Relaxed point defects in AlSi29C29N (Cm)

Each is one defect in a periodic cell, named by the atoms that it adds and removes. Nearby atoms may have rearranged, and its site needn't be the most stable one. Unless it was free, the lattice is the bulk crystal's, which may come from another functional.

N in place of one Si atom (Al3C87N4Si86, charge -1), loosely relaxed in r2SCAN:
180
Lattice="0 -9.2259 0 7.9977 -4.613 -0.0023 -0.0073 0 25.2331" pbc="T T T"
Si 5.384 -12.217 0.01
Al 0.012 -9.19 0.016
Si 2.649 -7.7 0.008
N 0.244 -6.679 0.214
C 0.051 -6.287 1.676
C 7.987 -7.717 1.837
C 5.34 -9.245 1.925
C 2.68 -7.75 1.887
C 5.325 -6.149 1.875
C 5.327 -3.098 1.888
C 2.661 -1.554 1.877
C 2.673 -4.64 1.955
C 0.019 -0.049 1.975
Si 7.123 -9.289 2.386
Si 7.127 -12.368 2.494
Si 4.451 -10.771 2.498
Si 1.774 -9.263 2.534
Si 4.465 -7.724 2.496
Si 1.799 -6.202 2.476
Si 7.113 -6.185 2.5
Si 4.432 -4.632 2.52
Si 1.771 -3.111 2.488
C 7.112 -12.325 4.405
C 4.441 -10.8 4.41
C 1.793 -9.261 4.433
C 7.139 -9.283 4.354
C 4.45 -7.711 4.409
C 1.773 -6.194 4.395
C 7.107 -6.197 4.412
C 4.456 -4.642 4.424
C 1.776 -3.098 4.404
Si 5.349 -9.256 4.994
Si 2.673 -7.716 5.029
Si 0.007 -6.183 5.022
Si 5.337 -6.179 5.034
Si 2.665 -4.64 5.01
Si 0.001 -3.117 5.011
Si 5.335 -3.098 5.03
Si 2.67 -1.568 5.035
Si 0.003 -0.032 5.019
C 5.339 -9.241 6.919
C 2.668 -7.701 6.937
C 0.002 -6.167 6.934
C 5.332 -6.165 6.94
C 2.665 -4.629 6.927
C -0.002 -3.096 6.929
C 5.334 -3.088 6.938
C 2.668 -1.555 6.941
C -0.001 -0.016 6.933
Si 7.111 -12.32 7.554
Si 4.447 -10.778 7.552
Si 1.778 -9.243 7.553
Si 7.111 -9.246 7.55
Si 4.448 -7.708 7.55
Si 1.779 -6.168 7.554
Si 7.111 -6.17 7.55
Si 4.443 -4.629 7.553
Si 1.777 -3.096 7.552
C 7.11 -12.317 9.462
C 4.445 -10.778 9.462
C 1.777 -9.241 9.462
C 7.109 -9.242 9.46
C 4.445 -7.706 9.46
C 1.778 -6.166 9.462
C 7.111 -6.167 9.46
C 4.443 -4.628 9.462
C 1.777 -3.092 9.462
Si 5.332 -9.236 10.086
Si 2.666 -7.699 10.084
Si 0 -6.161 10.086
Si 5.332 -6.162 10.083
Si 2.665 -4.624 10.086
Si -0.001 -3.087 10.087
Si 5.331 -3.086 10.084
Si 2.665 -1.548 10.083
Si 0 -0.011 10.087
C 7.993 -13.835 11.989
C 5.327 -12.297 11.99
C 2.661 -10.76 11.989
C 7.993 -10.76 11.989
C 5.327 -9.223 11.991
C 2.661 -7.685 11.989
C 7.993 -7.685 11.99
C 5.327 -6.147 11.989
C 2.661 -4.609 11.991
Si 7.105 -12.3 12.616
Si 4.438 -10.763 12.618
Si 1.774 -9.225 12.617
Si 7.105 -9.225 12.617
Si 4.439 -7.687 12.616
Si 1.773 -6.15 12.617
Si 7.104 -6.149 12.616
Si 4.439 -4.612 12.617
Si 1.773 -3.074 12.618
C 7.104 -12.297 14.518
C 4.438 -10.761 14.52
C 1.773 -9.223 14.52
C 7.104 -9.222 14.52
C 4.438 -7.684 14.519
C 1.772 -6.147 14.519
C 7.103 -6.147 14.519
C 4.438 -4.61 14.519
C 1.772 -3.072 14.52
Si 7.991 -13.83 15.147
Si 7.992 -10.755 15.149
Si 5.324 -9.217 15.149
Si 2.659 -7.679 15.15
Si 2.66 -4.605 15.149
Si 5.326 -12.293 15.151
Si 2.66 -10.756 15.151
Si 7.992 -7.679 15.15
Si 5.325 -6.142 15.151
C 7.988 -13.813 17.044
C 7.987 -10.74 17.048
C 5.319 -9.203 17.046
C 2.654 -7.664 17.049
C 7.988 -7.663 17.049
C 2.656 -4.592 17.047
C 5.322 -12.279 17.05
C 2.656 -10.742 17.052
C 5.32 -6.127 17.051
Si 7.101 -12.281 17.684
Si 4.436 -10.744 17.684
Si 1.766 -9.205 17.681
Si 7.096 -9.204 17.678
Si 4.431 -7.668 17.682
Si 1.767 -6.128 17.685
Si 7.1 -6.124 17.681
Si 4.431 -4.591 17.686
Si 1.77 -3.06 17.685
C 7.103 -12.275 19.581
C 4.438 -10.746 19.58
C 1.765 -9.205 19.574
C 7.092 -9.198 19.565
C 4.426 -7.663 19.577
C 1.763 -6.126 19.583
C 7.101 -6.117 19.574
C 4.429 -4.588 19.584
C 1.771 -3.061 19.581
Si 7.991 -13.802 20.228
Si 5.331 -12.278 20.222
Si 2.655 -10.738 20.203
Si 7.98 -10.723 20.213
Si 5.317 -9.196 20.215
Si 2.643 -7.661 20.216
Si 7.984 -7.657 20.197
Si 5.32 -6.12 20.205
Si 2.654 -4.597 20.24
C 5.338 -12.27 22.124
C 2.652 -10.727 22.086
C 7.956 -10.678 22.094
C -0.005 -9.162 22.143
C 5.3 -9.181 22.103
C 2.624 -7.646 22.11
C 7.981 -7.632 22.061
C 5.313 -6.1 22.087
C 2.65 -4.596 22.171
Si 4.426 -10.74 22.734
Si 1.783 -9.202 22.724
Si 4.407 -7.631 22.727
Si 7.089 -6.114 22.734
Si 4.453 -4.575 22.736
Si 1.744 -3.03 22.729
Si 7.128 -12.195 22.798
Si 7.082 -9.14 22.753
Si 1.678 -6.145 22.809
N 7.049 -8.983 24.465
C 4.373 -10.817 24.58
N 1.866 -9.239 24.578
C 4.342 -7.548 24.571
C 7.045 -6.145 24.578
N 4.545 -4.56 24.584
C 1.696 -2.989 24.572
C 7.175 -12.113 24.685
C 1.525 -6.341 24.708
Al 5.344 -9.184 25.176
Si 7.936 -7.663 25.161
Si 5.327 -6.125 25.214
Al 2.562 -4.636 25.224
Si 2.654 -1.562 25.219

N in place of one Si atom (Al3C87N4Si86, charge -3), loosely relaxed in r2SCAN:
180
Lattice="0 -9.2259 0 7.9977 -4.613 -0.0023 -0.0073 0 25.2331" pbc="T T T"
Al 0.072 -9.071 0.01
Al 2.483 -4.703 0.01
C 5.328 -12.292 1.891
C 2.65 -10.752 1.884
C 2.65 -7.696 1.88
C 7.967 -7.679 1.876
C 5.315 -6.118 1.885
C 7.991 -13.821 1.985
C 5.335 -9.205 1.968
C 2.655 -4.613 1.978
C 7.98 -10.728 2.177
Si 7.13 -12.262 2.532
Si 4.448 -10.741 2.504
Si 1.754 -9.219 2.526
Si 7.107 -9.236 2.537
Si 4.435 -7.688 2.5
Si 1.73 -6.144 2.527
Si 7.108 -6.128 2.506
Si 4.42 -4.592 2.518
Si 1.755 -3.085 2.503
C 4.434 -10.766 4.435
C 1.78 -9.224 4.447
C 4.43 -7.673 4.432
C 7.094 -6.153 4.436
C 4.442 -4.606 4.439
C 1.758 -3.068 4.434
C 7.08 -12.319 4.47
C 7.088 -9.183 4.479
C 1.801 -6.162 4.468
Si 7.988 -10.752 4.969
Si 5.322 -9.207 5.037
Si 5.323 -6.142 5.039
Si 2.659 -4.612 5.031
Si 7.983 -4.608 5.034
Si 5.326 -3.072 5.049
Si 2.658 -1.535 5.039
Si 2.665 -7.68 5.053
Si 7.978 -7.674 5.054
C 7.989 -10.749 6.939
C 7.992 -13.831 6.958
C 5.317 -12.287 6.966
C 2.658 -10.754 6.96
C 5.315 -9.214 6.961
C 2.66 -7.682 6.969
C 7.993 -7.668 6.97
C 5.322 -6.138 6.959
C 2.658 -4.596 6.957
Si 7.105 -12.287 7.547
Si 7.102 -9.221 7.548
Si 1.763 -6.141 7.549
Si 4.433 -10.754 7.566
Si 1.77 -9.221 7.564
Si 4.435 -7.681 7.566
Si 7.103 -6.14 7.565
Si 4.433 -4.603 7.563
Si 1.771 -3.066 7.566
C 7.105 -12.298 9.469
C 4.437 -10.76 9.478
C 1.772 -9.225 9.477
C 7.103 -9.224 9.47
C 4.44 -7.685 9.478
C 1.772 -6.148 9.47
C 7.103 -6.147 9.477
C 4.438 -4.612 9.476
C 1.773 -3.073 9.479
Si 7.992 -13.831 10.083
Si 5.328 -12.295 10.082
Si 2.66 -10.757 10.089
Si 7.992 -10.757 10.079
Si 5.327 -9.22 10.085
Si 2.66 -7.682 10.084
Si 7.992 -7.683 10.083
Si 5.326 -6.144 10.087
Si 2.66 -4.609 10.085
C 7.992 -13.827 11.989
C 5.326 -12.29 11.988
C 2.66 -10.753 11.992
C 7.992 -10.752 11.987
C 5.327 -9.215 11.99
C 2.66 -7.677 11.989
C 7.992 -7.678 11.989
C 5.326 -6.139 11.991
C 2.661 -4.602 11.99
Si 7.104 -12.293 12.608
Si 4.439 -10.756 12.61
Si 1.773 -9.219 12.611
Si 7.105 -9.219 12.61
Si 4.438 -7.681 12.61
Si 1.773 -6.143 12.61
Si 7.105 -6.143 12.609
Si 4.438 -4.606 12.611
Si 1.772 -3.069 12.611
C 7.107 -12.299 14.506
C 4.442 -10.763 14.507
C 1.776 -9.225 14.507
C 7.108 -9.225 14.508
C 4.441 -7.687 14.506
C 1.775 -6.15 14.507
C 7.107 -6.149 14.506
C 4.441 -4.612 14.508
C 1.775 -3.075 14.507
Si 5.33 -12.297 15.139
Si 2.663 -10.76 15.137
Si -0.002 -9.221 15.137
Si 5.329 -9.222 15.136
Si 2.665 -7.683 15.138
Si -0.001 -6.146 15.14
Si 5.33 -6.146 15.138
Si 2.662 -4.609 15.137
Si -0.001 -3.07 15.141
C 5.329 -12.293 17.028
C 2.665 -10.758 17.025
C -0.002 -9.216 17.024
C 5.33 -9.217 17.022
C 2.667 -7.679 17.027
C -0.001 -6.141 17.03
C 5.331 -6.141 17.027
C 2.663 -4.605 17.025
C -0.001 -3.064 17.03
Si 7.108 -12.297 17.668
Si 4.443 -10.755 17.667
Si 1.778 -9.223 17.659
Si 7.105 -9.218 17.665
Si 4.445 -7.683 17.668
Si 1.779 -6.144 17.669
Si 7.109 -6.141 17.668
Si 4.439 -4.609 17.667
Si 1.778 -3.074 17.671
C 7.11 -12.302 19.549
C 4.447 -10.76 19.546
C 1.783 -9.232 19.533
C 7.106 -9.219 19.54
C 4.451 -7.687 19.55
C 7.112 -6.143 19.55
C 4.438 -4.617 19.549
C 1.781 -6.154 19.551
C 1.781 -3.084 19.556
Si 2.668 -10.764 20.192
Si 0.015 -9.221 20.205
Si 5.335 -9.221 20.211
Si 2.669 -7.697 20.185
Si -0.004 -6.135 20.19
Si 5.335 -6.141 20.201
Si 2.667 -4.619 20.222
Si -0.002 -3.068 20.199
Si 5.324 -3.076 20.188
C 7.977 -10.727 22.04
C 2.667 -7.703 22.049
C 2.668 -10.767 22.064
C 0.03 -9.209 22.085
C 5.33 -9.216 22.092
C 5.333 -6.126 22.078
C 2.663 -4.628 22.13
C -0.005 -3.053 22.058
C 5.308 -3.076 22.053
Si 7.086 -12.265 22.683
Si 4.442 -10.771 22.733
Si 1.808 -9.236 22.708
Si 4.437 -7.666 22.734
Si 1.726 -6.205 22.718
Si 7.113 -6.128 22.749
Si 4.459 -4.602 22.739
Si 1.756 -3.067 22.733
Si 7.115 -9.191 22.762
C 7.073 -12.108 24.469
N 1.93 -9.288 24.538
N 7.085 -8.999 24.465
C 1.554 -6.431 24.539
C 4.378 -10.828 24.575
C 4.392 -7.578 24.579
C 7.088 -6.116 24.597
N 4.526 -4.579 24.57
C 1.698 -3.016 24.574
N 0.371 -7.18 25.069
Si 5.398 -12.217 25.226
Al 5.393 -9.221 25.213
Si 2.661 -7.72 25.212
Si 7.941 -7.666 25.186
Si 5.346 -6.116 25.213
Si 2.666 -1.585 25.214

N in place of one Si atom (Al3C87N4Si86, charge -2, atomic moments summing to 0.6 μB), loosely relaxed in r2SCAN:
180
Lattice="0 -9.2259 0 7.9977 -4.613 -0.0023 -0.0073 0 25.2331" pbc="T T T"
Al 0.06 -9.095 0.03
Al 2.507 -4.693 -0.003
C 5.33 -12.299 1.884
C 2.653 -7.704 1.882
C 7.97 -7.688 1.866
C 5.318 -6.127 1.878
C 2.652 -1.531 1.878
C 7.993 -13.829 1.99
C 5.337 -9.212 1.958
C 2.656 -4.624 1.962
C 7.984 -10.752 2.101
Si 7.127 -12.279 2.54
Si 4.449 -10.746 2.502
Si 1.758 -9.227 2.532
Si 7.109 -9.245 2.518
Si 4.44 -7.695 2.501
Si 1.738 -6.154 2.525
Si 7.108 -6.14 2.507
Si 4.422 -4.604 2.514
Si 1.756 -3.092 2.496
C 4.434 -10.773 4.426
C 1.782 -9.231 4.445
C 4.432 -7.681 4.426
C 7.096 -6.162 4.431
C 4.443 -4.612 4.431
C 1.762 -3.075 4.423
C 7.085 -12.318 4.465
C 7.099 -9.207 4.458
C 1.791 -6.166 4.458
Si 7.99 -10.761 5.009
Si 5.326 -9.218 5.03
Si 7.984 -7.686 5.046
Si 5.324 -6.149 5.038
Si 2.659 -4.616 5.03
Si 7.985 -4.615 5.035
Si 5.324 -3.076 5.049
Si 2.66 -1.542 5.039
Si 2.665 -7.686 5.052
C 7.99 -10.755 6.948
C 7.992 -13.835 6.954
C 5.318 -12.292 6.962
C 2.658 -10.758 6.955
C 5.318 -9.218 6.952
C 2.66 -7.684 6.964
C 7.992 -7.675 6.96
C 5.323 -6.142 6.954
C 2.658 -4.602 6.951
Si 7.104 -12.295 7.555
Si 4.434 -10.758 7.565
Si 1.77 -9.224 7.565
Si 7.102 -9.223 7.555
Si 4.436 -7.685 7.566
Si 1.767 -6.145 7.558
Si 7.102 -6.145 7.565
Si 4.434 -4.608 7.564
Si 1.771 -3.072 7.565
C 7.104 -12.302 9.471
C 4.437 -10.763 9.476
C 1.773 -9.228 9.476
C 7.103 -9.227 9.471
C 4.439 -7.688 9.477
C 1.773 -6.151 9.473
C 7.104 -6.15 9.476
C 4.437 -4.614 9.475
C 1.773 -3.075 9.476
Si 7.992 -13.835 10.087
Si 5.327 -12.297 10.086
Si 2.66 -10.761 10.09
Si 7.992 -10.76 10.085
Si 5.327 -9.222 10.088
Si 2.66 -7.685 10.088
Si 7.992 -7.686 10.086
Si 5.326 -6.147 10.088
Si 2.66 -4.61 10.088
C 7.992 -13.828 11.993
C 5.326 -12.291 11.992
C 2.66 -10.753 11.995
C 7.991 -10.752 11.992
C 5.326 -9.215 11.993
C 2.66 -7.677 11.993
C 7.991 -7.677 11.991
C 5.326 -6.14 11.992
C 2.66 -4.603 11.993
Si 7.104 -12.294 12.613
Si 4.438 -10.757 12.613
Si 1.772 -9.218 12.615
Si 7.104 -9.218 12.614
Si 4.439 -7.68 12.614
Si 1.772 -6.144 12.614
Si 7.104 -6.143 12.613
Si 4.438 -4.606 12.613
Si 1.772 -3.068 12.613
C 7.107 -12.299 14.512
C 4.441 -10.762 14.512
C 1.776 -9.224 14.514
C 7.108 -9.224 14.513
C 4.441 -7.686 14.512
C 1.775 -6.149 14.513
C 7.107 -6.148 14.511
C 4.441 -4.611 14.512
C 1.775 -3.074 14.512
Si 5.329 -12.296 15.141
Si 2.664 -10.76 15.14
Si -0.003 -9.22 15.14
Si 5.328 -9.22 15.138
Si 2.664 -7.682 15.141
Si -0.002 -6.145 15.143
Si 5.329 -6.144 15.139
Si 2.663 -4.607 15.139
Si -0.002 -3.068 15.142
C 5.328 -12.289 17.034
C 2.663 -10.754 17.033
C -0.003 -9.212 17.031
C 5.327 -9.213 17.028
C 2.664 -7.675 17.034
C -0.003 -6.136 17.036
C 5.329 -6.137 17.032
C 2.662 -4.601 17.03
C -0.002 -3.06 17.034
Si 7.108 -12.293 17.667
Si 4.442 -10.753 17.667
Si 1.775 -9.219 17.662
Si 7.103 -9.213 17.663
Si 4.444 -7.679 17.667
Si 1.777 -6.14 17.669
Si 7.107 -6.138 17.666
Si 4.437 -4.605 17.666
Si 1.777 -3.07 17.671
C 1.78 -9.227 19.543
C 7.103 -9.213 19.542
C 7.11 -12.296 19.554
C 4.447 -10.759 19.554
C 4.447 -7.682 19.554
C 1.779 -6.148 19.556
C 7.111 -6.138 19.552
C 4.438 -4.611 19.554
C 1.781 -3.079 19.56
Si 5.327 -12.299 20.187
Si 2.667 -10.759 20.19
Si 0.011 -9.215 20.201
Si 5.332 -9.216 20.205
Si 2.666 -7.69 20.185
Si -0.005 -6.126 20.181
Si 5.334 -6.138 20.194
Si 2.667 -4.614 20.217
Si -0.003 -3.062 20.191
C 7.974 -10.707 22.038
C 2.665 -10.757 22.068
C 0.02 -9.195 22.092
C 5.326 -9.209 22.09
C 2.662 -7.69 22.057
C 5.332 -6.122 22.075
C 2.661 -4.62 22.133
C 5.319 -3.071 22.066
C -0.005 -3.043 22.054
Si 7.103 -12.238 22.672
Si 4.441 -10.763 22.726
Si 1.804 -9.227 22.706
Si 4.434 -7.658 22.725
Si 1.716 -6.189 22.712
Si 7.111 -6.127 22.74
Si 4.457 -4.6 22.727
Si 1.754 -3.059 22.725
Si 7.109 -9.173 22.752
C 7.108 -12.118 24.481
N 1.911 -9.269 24.547
N 7.081 -8.998 24.46
C 1.548 -6.425 24.547
C 4.389 -10.831 24.571
C 4.384 -7.573 24.571
C 7.082 -6.119 24.589
N 4.532 -4.58 24.564
C 1.703 -3.015 24.568
N 0.353 -7.102 25.135
Si 5.394 -12.231 25.226
Al 5.388 -9.211 25.206
Si 2.668 -7.716 25.223
Si 7.943 -7.665 25.179
Si 5.346 -6.122 25.211
Si 2.667 -1.581 25.213

C in place of one Al atom (Al2C88N3Si87, charge +1), loosely relaxed in r2SCAN:
180
Lattice="0 -9.2259 0 7.9977 -4.613 -0.0023 -0.0073 0 25.2331" pbc="T T T"
Si 5.384 -12.231 0.028
Si 2.634 -10.732 0.019
Si 2.639 -7.726 0.018
Si 5.379 -6.221 0.025
C 4.875 -9.234 0.164
C 5.19 -9.229 1.652
C 7.963 -10.747 1.842
C 7.964 -7.695 1.841
C 2.604 -7.693 1.882
C 5.306 -6.135 1.882
C 7.982 -4.609 1.948
C 5.305 -3.085 1.883
C 2.609 -1.525 1.882
C 2.657 -4.608 1.952
Si 7.061 -9.224 2.421
Si 7.099 -12.307 2.513
Si 4.391 -10.788 2.489
Si 4.389 -7.666 2.486
Si 1.746 -6.125 2.518
Si 7.099 -6.144 2.513
Si 4.407 -4.614 2.54
Si 1.746 -3.098 2.516
Si 1.729 -9.227 2.553
C 7.052 -9.231 4.34
C 7.082 -12.3 4.404
C 4.417 -10.763 4.379
C 1.757 -9.231 4.429
C 4.416 -7.698 4.377
C 1.743 -6.159 4.409
C 7.082 -6.161 4.405
C 4.428 -4.618 4.422
C 1.743 -3.076 4.407
Si 7.961 -10.761 5.022
Si 5.299 -9.226 5.025
Si 2.635 -7.689 5.041
Si 7.962 -7.692 5.022
Si 5.312 -6.155 5.038
Si 2.638 -4.614 5.036
Si 7.969 -4.614 5.038
Si 5.311 -3.074 5.037
Si 2.635 -1.54 5.041
C 7.97 -10.751 6.921
C 5.306 -9.221 6.92
C 2.646 -7.681 6.933
C 7.97 -7.69 6.922
C 5.307 -6.15 6.93
C 2.643 -4.608 6.93
C 7.972 -4.608 6.931
C 5.307 -3.066 6.93
C 2.646 -1.535 6.932
Si 7.087 -12.297 7.56
Si 4.422 -10.762 7.565
Si 1.756 -9.224 7.562
Si 7.084 -9.224 7.562
Si 4.422 -7.688 7.565
Si 7.087 -6.152 7.561
Si 1.754 -6.147 7.561
Si 4.421 -4.612 7.56
Si 1.754 -3.077 7.56
C 7.095 -12.304 9.459
C 4.43 -10.767 9.461
C 1.763 -9.231 9.46
C 7.093 -9.23 9.459
C 4.43 -7.693 9.461
C 1.762 -6.155 9.46
C 7.096 -6.156 9.459
C 4.43 -4.617 9.459
C 1.762 -3.08 9.459
Si 7.984 -10.764 10.089
Si 5.318 -9.226 10.091
Si 2.651 -7.689 10.089
Si 7.984 -7.689 10.089
Si 5.318 -6.151 10.089
Si 2.652 -4.613 10.089
Si 7.984 -4.613 10.087
Si 5.318 -3.076 10.089
Si 2.652 -1.539 10.09
C 7.989 -13.833 11.989
C 5.324 -12.296 11.99
C 2.657 -10.758 11.991
C 7.989 -10.758 11.99
C 5.324 -9.22 11.991
C 2.657 -7.683 11.991
C 7.989 -7.683 11.99
C 5.323 -6.145 11.99
C 2.657 -4.608 11.99
Si 7.102 -12.3 12.617
Si 4.437 -10.762 12.616
Si 1.77 -9.224 12.617
Si 7.103 -9.224 12.617
Si 4.437 -7.686 12.617
Si 1.771 -6.149 12.618
Si 7.102 -6.149 12.616
Si 4.437 -4.611 12.616
Si 1.771 -3.074 12.617
C 7.111 -12.306 14.521
C 4.446 -10.769 14.52
C 1.779 -9.23 14.522
C 7.113 -9.23 14.522
C 4.446 -7.693 14.521
C 1.78 -6.155 14.522
C 7.111 -6.155 14.521
C 4.446 -4.617 14.521
C 1.78 -3.08 14.522
Si 5.334 -12.302 15.144
Si 2.669 -10.764 15.144
Si 0.002 -9.227 15.146
Si 5.335 -9.227 15.141
Si 2.669 -7.689 15.144
Si 0.004 -6.153 15.147
Si 5.334 -6.151 15.144
Si 2.669 -4.614 15.144
Si 0.004 -3.075 15.146
C 5.342 -9.221 17.047
C 5.339 -12.297 17.053
C 2.676 -10.757 17.052
C 0.006 -9.221 17.055
C 2.676 -7.685 17.052
C 0.011 -6.149 17.055
C 5.339 -6.146 17.052
C 2.676 -4.608 17.052
C 0.01 -3.067 17.055
Si 7.116 -12.302 17.674
Si 4.456 -10.76 17.669
Si 1.786 -9.225 17.669
Si 7.122 -9.225 17.664
Si 4.456 -7.689 17.669
Si 1.792 -6.15 17.672
Si 7.116 -6.148 17.674
Si 4.454 -4.612 17.674
Si 1.792 -3.073 17.671
C 7.12 -12.306 19.589
C 4.468 -10.761 19.581
C 1.791 -9.232 19.579
C 7.137 -9.231 19.565
C 4.467 -7.7 19.58
C 1.806 -6.158 19.583
C 7.122 -6.154 19.589
C 4.463 -4.619 19.59
C 1.805 -3.077 19.581
Si 5.339 -12.296 20.205
Si 2.693 -10.757 20.193
Si 0.016 -9.226 20.205
Si 5.372 -9.226 20.196
Si 2.692 -7.699 20.192
Si 0.025 -6.151 20.188
Si 5.34 -6.16 20.205
Si 2.688 -4.613 20.205
Si 0.024 -3.077 20.188
C 5.33 -12.281 22.137
C 2.705 -10.735 22.107
C 0.012 -9.222 22.131
C 5.415 -9.22 22.115
C 2.704 -7.707 22.107
C 5.33 -6.164 22.138
C 0.037 -6.149 22.078
C 2.697 -4.608 22.128
C 0.037 -3.066 22.078
Si 7.121 -12.273 22.715
Si 4.48 -10.699 22.742
Si 1.796 -9.225 22.698
Si 7.203 -9.224 22.732
Si 4.477 -7.751 22.743
Si 1.808 -6.174 22.711
Si 7.121 -6.176 22.718
Si 4.476 -4.612 22.721
Si 1.808 -3.05 22.71
N 7.436 -9.225 24.498
C 7.069 -12.2 24.568
N 1.84 -9.228 24.574
C 1.807 -6.265 24.569
C 7.064 -6.263 24.571
N 4.557 -4.616 24.581
C 1.808 -2.975 24.567
C 4.483 -10.545 24.707
C 4.477 -7.919 24.707
Si 0.04 -6.135 25.187
Al 2.686 -4.616 25.224
Al 7.958 -4.615 25.218
Si 0.038 -3.093 25.187

Al in place of one N atom (Al4C87N2Si87, charge +2), loosely relaxed in r2SCAN:
180
Lattice="0 -9.2259 0 7.9977 -4.613 -0.0023 -0.0073 0 25.2331" pbc="T T T"
Si 5.339 -12.302 0
Si 7.974 -10.762 0.008
Si 7.97 -7.686 0.006
Al 2.671 -4.605 0.01
Al 7.996 -4.622 -0.003
Al 5.39 -9.222 0.063
Si 2.706 -7.328 0.282
Si 2.691 -1.874 0.279
C 7.994 -10.743 1.897
C 7.991 -7.701 1.897
C 5.329 -6.137 1.882
C 5.33 -3.081 1.883
C 0.04 -9.223 1.962
C 5.334 -9.219 2
C 2.681 -7.636 2.048
C 2.674 -4.606 1.984
C 2.68 -1.579 2.048
Si 7.128 -12.31 2.545
Si 7.127 -6.141 2.549
Si 4.481 -10.767 2.613
Si 1.774 -9.226 2.604
Si 7.098 -9.226 2.589
Si 4.48 -7.681 2.615
Si 1.763 -6.103 2.635
Si 4.438 -4.613 2.579
Si 1.761 -3.12 2.632
C 7.113 -12.301 4.437
C 7.112 -6.162 4.44
C 4.458 -10.778 4.478
C 1.794 -9.231 4.471
C 7.122 -9.232 4.464
C 4.457 -7.685 4.479
C 1.768 -6.149 4.491
C 4.456 -4.618 4.458
C 1.767 -3.088 4.489
Si 5.344 -12.308 5.1
Si 7.993 -10.765 5.108
Si 0.004 -9.227 5.083
Si 5.342 -9.227 5.104
Si 2.672 -7.686 5.105
Si 7.993 -7.691 5.108
Si 5.343 -6.147 5.102
Si 2.671 -4.614 5.111
Si 2.673 -1.543 5.104
C 5.333 -12.3 6.978
C 2.666 -10.76 6.979
C 7.992 -10.761 6.983
C -0.002 -9.222 6.968
C 5.332 -9.222 6.979
C 2.666 -7.683 6.98
C 7.992 -7.683 6.982
C 5.334 -6.143 6.979
C 2.67 -4.608 6.984
Si 7.108 -12.304 7.607
Si 4.444 -10.764 7.606
Si 1.776 -9.226 7.604
Si 7.106 -9.226 7.611
Si 4.444 -7.687 7.607
Si 1.776 -6.15 7.608
Si 7.108 -6.148 7.608
Si 4.445 -4.612 7.612
Si 1.776 -3.075 7.608
C 7.106 -12.308 9.489
C 4.44 -10.77 9.489
C 1.772 -9.232 9.488
C 7.105 -9.232 9.492
C 4.44 -7.693 9.489
C 1.773 -6.156 9.49
C 7.106 -6.154 9.49
C 4.44 -4.619 9.493
C 1.773 -3.081 9.49
Si 7.993 -10.766 10.111
Si 5.326 -9.228 10.111
Si 2.66 -7.69 10.111
Si 7.993 -7.69 10.111
Si 5.327 -6.153 10.112
Si 2.66 -4.615 10.112
Si 7.993 -4.614 10.112
Si 5.327 -3.077 10.111
Si 2.661 -1.539 10.11
C 7.986 -10.76 11.999
C 5.32 -9.222 11.999
C 2.654 -7.685 12
C 7.986 -7.684 11.999
C 5.32 -6.147 12
C 2.654 -4.608 12
C 7.987 -4.609 12.001
C 5.32 -3.071 11.999
C 2.654 -1.533 12
Si 7.097 -12.301 12.613
Si 4.431 -10.763 12.613
Si 1.766 -9.225 12.616
Si 7.097 -9.225 12.612
Si 4.431 -7.688 12.614
Si 1.766 -6.151 12.614
Si 7.097 -6.15 12.614
Si 4.432 -4.613 12.614
Si 1.765 -3.074 12.614
C 7.095 -12.306 14.508
C 4.429 -10.77 14.509
C 1.763 -9.231 14.513
C 7.095 -9.232 14.505
C 4.429 -7.693 14.51
C 1.762 -6.156 14.509
C 7.095 -6.156 14.509
C 4.43 -4.618 14.507
C 1.762 -3.081 14.509
Si 7.981 -10.764 15.115
Si 5.318 -9.228 15.113
Si 2.651 -7.689 15.118
Si 7.981 -7.692 15.114
Si 5.316 -6.151 15.115
Si 2.652 -4.615 15.113
Si 7.981 -4.615 15.115
Si 5.317 -3.078 15.116
Si 2.651 -1.541 15.118
C 7.975 -10.758 17.016
C 5.313 -9.221 17.012
C 2.646 -7.681 17.023
C 7.974 -7.685 17.015
C 5.312 -6.144 17.018
C 2.649 -4.608 17.01
C 7.974 -4.609 17.018
C 5.312 -3.072 17.018
C 2.646 -1.536 17.022
Si 7.088 -12.298 17.619
Si 4.431 -10.761 17.614
Si 1.754 -9.225 17.613
Si 7.087 -9.225 17.622
Si 4.431 -7.688 17.614
Si 7.088 -6.153 17.619
Si 1.754 -6.139 17.614
Si 4.421 -4.612 17.62
Si 1.753 -3.084 17.613
C 7.088 -12.3 19.531
C 4.437 -10.767 19.522
C 1.754 -9.231 19.521
C 7.085 -9.231 19.537
C 4.436 -7.691 19.522
C 7.089 -6.161 19.529
C 1.75 -6.137 19.516
C 4.421 -4.617 19.535
C 1.748 -3.097 19.514
Si 7.977 -10.759 20.134
Si 5.313 -9.224 20.138
Si 2.651 -7.664 20.07
Si 7.976 -7.695 20.134
Si 5.313 -6.147 20.128
Si 2.647 -4.612 20.144
Si 7.96 -4.615 20.109
Si 5.312 -3.079 20.128
Si 2.651 -1.564 20.067
C 2.648 -7.632 21.939
C 2.647 -1.58 21.935
C 7.938 -4.611 22.031
C 7.974 -10.748 22.059
C 5.308 -9.217 22.1
C 7.973 -7.692 22.058
C 5.314 -6.13 22.052
C 2.653 -4.606 22.097
C 5.315 -3.079 22.053
Si 1.749 -9.225 22.392
Si 4.396 -10.797 22.606
Si 4.396 -7.646 22.608
Si 7.088 -12.284 22.668
Si 7.103 -9.223 22.668
Si 1.754 -6.162 22.658
Si 7.084 -6.166 22.674
Si 4.441 -4.608 22.654
Si 1.753 -3.055 22.655
Al 2.926 -9.213 24.292
C 7.052 -12.221 24.548
C 4.305 -10.791 24.553
N 7.171 -9.226 24.567
C 4.304 -7.657 24.554
C 1.679 -6.194 24.556
C 7.034 -6.245 24.551
N 4.518 -4.611 24.555
C 1.679 -3.025 24.555
Si 5.326 -6.156 25.228
